Relaxed crystal structures

SrMg3Zn2 (P6/mmm), relaxed in r2SCAN:
{"group": "P6/mmm", "cell": {"a": 10.334, "c": 4.588}, "sites": [["Sr", "1a", 0, 0, 0], ["Sr", "2d", "1/3", "2/3", 0.5], ["Mg", "3f", 0.5, 0, 0], ["Mg", "6k", 0.2979, 0, 0.5], ["Zn", "6l", 0.1867, 0.3734, 0]]}

NiCu3Zn2 (P4/mmm), relaxed in revTPSS:
{"group": "P4/mmm", "cell": {"a": 2.603, "c": 10.305}, "sites": [["Ni", "1a", 0, 0, 0], ["Zn", "2h", 0.5, 0.5, 0.1625], ["Cu", "2g", 0, 0, 0.3354], ["Cu", "1d", 0.5, 0.5, 0.5]]}

PdCu3Zn2 (P4/mmm), relaxed in r2SCAN:
{"group": "P4/mmm", "cell": {"a": 2.964, "c": 8.618}, "sites": [["Pd", "1a", 0, 0, 0], ["Zn", "2h", 0.5, 0.5, 0.184], ["Cu", "2g", 0, 0, 0.3457], ["Cu", "1d", 0.5, 0.5, 0.5]]}

NiCu3Zn2 (Pmmm), relaxed in r2SCAN:
{"group": "Pmmm", "cell": {"a": 2.606, "b": 3.498, "c": 7.771}, "sites": [["Ni", "1a", 0, 0, 0], ["Zn", "2t", 0.5, 0.5, 0.1658], ["Cu", "2q", 0, 0, 0.3356], ["Cu", "1h", 0.5, 0.5, 0.5]]}

Ni3BeZn2 (P4/mmm), relaxed in r2SCAN:
{"group": "P4/mmm", "cell": {"a": 2.616, "c": 9.292}, "sites": [["Be", "1a", 0, 0, 0], ["Ni", "2h", 0.5, 0.5, 0.1383], ["Zn", "2g", 0, 0, 0.3206], ["Ni", "1d", 0.5, 0.5, 0.5]]}

Rh3Zn2Al (P-3m1), relaxed in r2SCAN:
{"group": "P-3m1", "cell": {"a": 4.211, "c": 5.169}, "sites": [["Al", "1a", 0, 0, 0], ["Zn", "2d", "1/3", "2/3", 0.3378], ["Rh", "1b", 0, 0, 0.5], ["Rh", "2d", "1/3", "2/3", 0.8374]]}

Rh3Zn2Si (P-3m1), relaxed in r2SCAN:
{"group": "P-3m1", "cell": {"a": 4.172, "c": 5.145}, "sites": [["Si", "1a", 0, 0, 0], ["Zn", "2d", "1/3", "2/3", 0.3501], ["Rh", "1b", 0, 0, 0.5], ["Rh", "2d", "1/3", "2/3", 0.8509]]}

Rh3Zn2Al (P4/mmm), relaxed in r2SCAN:
{"group": "P4/mmm", "cell": {"a": 2.977, "c": 8.961}, "sites": [["Al", "1a", 0, 0, 0], ["Rh", "2h", 0.5, 0.5, 0.1626], ["Zn", "2g", 0, 0, 0.3352], ["Rh", "1d", 0.5, 0.5, 0.5]]}

Ir3Zn2Al (P-3m1), relaxed in PBEsol:
{"group": "P-3m1", "cell": {"a": 4.225, "c": 5.18}, "sites": [["Al", "1a", 0, 0, 0], ["Zn", "2d", "1/3", "2/3", 0.3369], ["Ir", "1b", 0, 0, 0.5], ["Ir", "2d", "1/3", "2/3", 0.8359]]}

Pd3BeZn2 (P4/mmm), relaxed in PBEsol:
{"group": "P4/mmm", "cell": {"a": 2.798, "c": 9.804}, "sites": [["Be", "1a", 0, 0, 0], ["Pd", "2h", 0.5, 0.5, 0.143], ["Zn", "2g", 0, 0, 0.3236], ["Pd", "1d", 0.5, 0.5, 0.5]]}

MgRh3Zn2 (P-3m1), relaxed in PBEsol:
{"group": "P-3m1", "cell": {"a": 4.252, "c": 5.194}, "sites": [["Mg", "1a", 0, 0, 0], ["Zn", "2d", "1/3", "2/3", 0.3248], ["Rh", "1b", 0, 0, 0.5], ["Rh", "2d", "1/3", "2/3", 0.8196]]}

MgRh3Zn2 (P-3m1), relaxed in r2SCAN:
{"group": "P-3m1", "cell": {"a": 4.268, "c": 5.213}, "sites": [["Mg", "1a", 0, 0, 0], ["Zn", "2d", "1/3", "2/3", 0.3257], ["Rh", "1b", 0, 0, 0.5], ["Rh", "2d", "1/3", "2/3", 0.821]]}

LiNi3Zn2 (P-3m1), relaxed in r2SCAN:
{"group": "P-3m1", "cell": {"a": 3.994, "c": 4.881}, "sites": [["Li", "1a", 0, 0, 0], ["Zn", "2d", "1/3", "2/3", 0.3253], ["Ni", "1b", 0, 0, 0.5], ["Ni", "2d", "1/3", "2/3", 0.8295]]}

Rh3Zn2Al (Cmmm), relaxed in r2SCAN:
{"group": "Cmmm", "cell": {"a": 4.22, "b": 12.645, "c": 2.976}, "sites": [["Al", "2a", 0, 0, 0], ["Zn", "4i", 0, 0.3317, 0], ["Rh", "2c", 0.5, 0, 0.5], ["Rh", "4j", 0, 0.1635, 0.5]]}

Ni3BeZn2 (P4/mmm), relaxed in r2SCAN:
{"group": "P4/mmm", "cell": {"a": 2.617, "c": 18.569}, "sites": [["Ni", "1a", 0, 0, 0], ["Be", "2h", 0.5, 0.5, 0.0703], ["Ni", "2g", 0, 0, 0.1386], ["Zn", "2h", 0.5, 0.5, 0.2304], ["Ni", "2g", 0, 0, 0.3202], ["Zn", "2h", 0.5, 0.5, 0.4101], ["Ni", "1b", 0, 0, 0.5]]}

Ni3BeZn2 (P-3m1), relaxed in r2SCAN:
{"group": "P-3m1", "cell": {"a": 3.923, "c": 4.837}, "sites": [["Be", "1a", 0, 0, 0], ["Zn", "2d", "1/3", "2/3", 0.3343], ["Ni", "1b", 0, 0, 0.5], ["Ni", "2d", "1/3", "2/3", 0.8461]]}

Rh3Zn2Al (Cmmm), relaxed in r2SCAN:
{"group": "Cmmm", "cell": {"a": 5.963, "b": 17.886, "c": 2.979}, "sites": [["Zn", "2a", 0, 0, 0], ["Zn", "2b", 0.5, 0, 0], ["Al", "4i", 0, 0.166, 0], ["Zn", "4i", 0, 0.3339, 0], ["Rh", "8q", 0.2472, 0.0846, 0.5], ["Rh", "4f", 0.25, 0.25, 0.5]]}

Rh3Zn2Al (Cmmm), relaxed in r2SCAN:
{"group": "Cmmm", "cell": {"a": 4.212, "b": 12.633, "c": 5.969}, "sites": [["Rh", "4k", 0, 0, 0.2523], ["Rh", "8n", 0, 0.332, 0.2543], ["Zn", "2b", 0.5, 0, 0], ["Zn", "2c", 0.5, 0, 0.5], ["Zn", "4i", 0, 0.1666, 0], ["Al", "4j", 0, 0.1656, 0.5]]}
